Relaxed crystal structures

MgZnS2 (I-42d), relaxed in r2SCAN+rVV10:
{"group": "I-42d", "cell": {"a": 5.521, "c": 10.969}, "sites": [["Mg", "4a", 0, 0, 0], ["Zn", "4b", 0, 0, 0.5], ["S", "8d", 0.2655, 0.25, 0.125]]}

ScZnPS (P3m1), relaxed in r2SCAN+rVV10:
{"group": "P3m1", "cell": {"a": 3.793, "c": 6.147}, "sites": [["Sc", "1a", 0, 0, 0], ["P", "1b", "1/3", "2/3", 0.2565], ["Zn", "1c", "2/3", "1/3", 0.4046], ["S", "1c", "2/3", "1/3", 0.7794]]}

LiZn2ScS4 (P-3m1), relaxed in r2SCAN+rVV10:
{"group": "P-3m1", "cell": {"a": 3.729, "c": 12.451}, "sites": [["Li", "1a", 0, 0, 0], ["Sc", "1b", 0, 0, 0.5], ["Zn", "2d", "2/3", "1/3", 0.2027], ["S", "2d", "1/3", "2/3", 0.1296], ["S", "2d", "2/3", "1/3", 0.3876]]}

LiZn2ScS4 (P3m1), relaxed in r2SCAN+rVV10:
{"group": "P3m1", "cell": {"a": 3.756, "c": 12.827}, "sites": [["Sc", "1a", 0, 0, 0], ["S", "1b", "1/3", "2/3", 0.1052], ["Zn", "1b", "1/3", "2/3", 0.2903], ["S", "1a", 0, 0, 0.3497], ["Li", "1a", 0, 0, 0.53], ["S", "1b", "1/3", "2/3", 0.6368], ["Zn", "1c", "2/3", "1/3", 0.7129], ["S", "1c", "2/3", "1/3", 0.8888]]}

LiYZn2S4 (P-3m1), relaxed in r2SCAN+rVV10:
{"group": "P-3m1", "cell": {"a": 3.837, "c": 12.586}, "sites": [["Li", "1a", 0, 0, 0], ["Y", "1b", 0, 0, 0.5], ["Zn", "2d", "2/3", "1/3", 0.1953], ["S", "2d", "1/3", "2/3", 0.1278], ["S", "2d", "2/3", "1/3", 0.3787]]}

LiZn2ScS4 (P3m1), relaxed in r2SCAN+rVV10:
{"group": "P3m1", "cell": {"a": 3.736, "c": 12.339}, "sites": [["S", "1a", 0, 0, 0], ["Sc", "1c", "2/3", "1/3", 0.1127], ["S", "1b", "1/3", "2/3", 0.2298], ["Li", "1a", 0, 0, 0.3528], ["S", "1c", "2/3", "1/3", 0.4867], ["Zn", "1b", "1/3", "2/3", 0.5595], ["S", "1b", "1/3", "2/3", 0.7473], ["Zn", "1a", 0, 0, 0.812]]}

LiZn3Sc2S6 (P3m1), relaxed in r2SCAN+rVV10:
{"group": "P3m1", "cell": {"a": 3.728, "c": 18.49}, "sites": [["S", "1a", 0, 0, 0], ["Sc", "1c", "2/3", "1/3", 0.0741], ["S", "1b", "1/3", "2/3", 0.1568], ["Sc", "1a", 0, 0, 0.2391], ["S", "1c", "2/3", "1/3", 0.3159], ["Li", "1b", "1/3", "2/3", 0.3986], ["S", "1a", 0, 0, 0.4873], ["Zn", "1c", "2/3", "1/3", 0.5365], ["S", "1c", "2/3", "1/3", 0.6616], ["Zn", "1b", "1/3", "2/3", 0.7055], ["S", "1b", "1/3", "2/3", 0.8311], ["Zn", "1a", 0, 0, 0.8747]]}

LiZn3Sc2S6 (R3m), relaxed in r2SCAN+rVV10:
{"group": "R3m", "cell": {"a": 3.726, "c": 55.536}, "sites": [["S", "3a", 0, 0, 0], ["Sc", "3a", 0, 0, 0.6914], ["S", "3a", 0, 0, 0.3856], ["Sc", "3a", 0, 0, 0.0797], ["S", "3a", 0, 0, 0.7719], ["Li", "3a", 0, 0, 0.4661], ["S", "3a", 0, 0, 0.1623], ["Zn", "3a", 0, 0, 0.8454], ["S", "3a", 0, 0, 0.887], ["Zn", "3a", 0, 0, 0.5684], ["S", "3a", 0, 0, 0.6103], ["Zn", "3a", 0, 0, 0.9582]]}

LiZn2ScS4 (P3m1), relaxed in r2SCAN+rVV10:
{"group": "P3m1", "cell": {"a": 3.738, "c": 24.585}, "sites": [["S", "1a", 0, 0, 0], ["Sc", "1c", "2/3", "1/3", 0.0566], ["S", "1b", "1/3", "2/3", 0.1152], ["Li", "1a", 0, 0, 0.1782], ["S", "1c", "2/3", "1/3", 0.2419], ["Sc", "1b", "1/3", "2/3", 0.3002], ["S", "1a", 0, 0, 0.3587], ["Li", "1c", "2/3", "1/3", 0.4209], ["S", "1b", "1/3", "2/3", 0.4877], ["Zn", "1a", 0, 0, 0.5245], ["S", "1a", 0, 0, 0.6186], ["Zn", "1c", "2/3", "1/3", 0.6513], ["S", "1c", "2/3", "1/3", 0.7458], ["Zn", "1b", "1/3", "2/3", 0.7787], ["S", "1b", "1/3", "2/3", 0.8731], ["Zn", "1a", 0, 0, 0.9058]]}

LiZn2ScS4 (Pmn21), relaxed in r2SCAN+rVV10:
{"group": "Pmn2_1", "cell": {"a": 7.736, "b": 6.833, "c": 6.299}, "sites": [["Zn", "4b", 0.2506, 0.3379, 0], ["Li", "2a", 0, 0.8325, -0.001], ["Sc", "2a", 0, 0.168, 0.4966], ["S", "4b", 0.2536, 0.3437, 0.3704], ["S", "2a", 0, 0.825, 0.3827], ["S", "2a", 0, 0.1741, 0.8866]]}
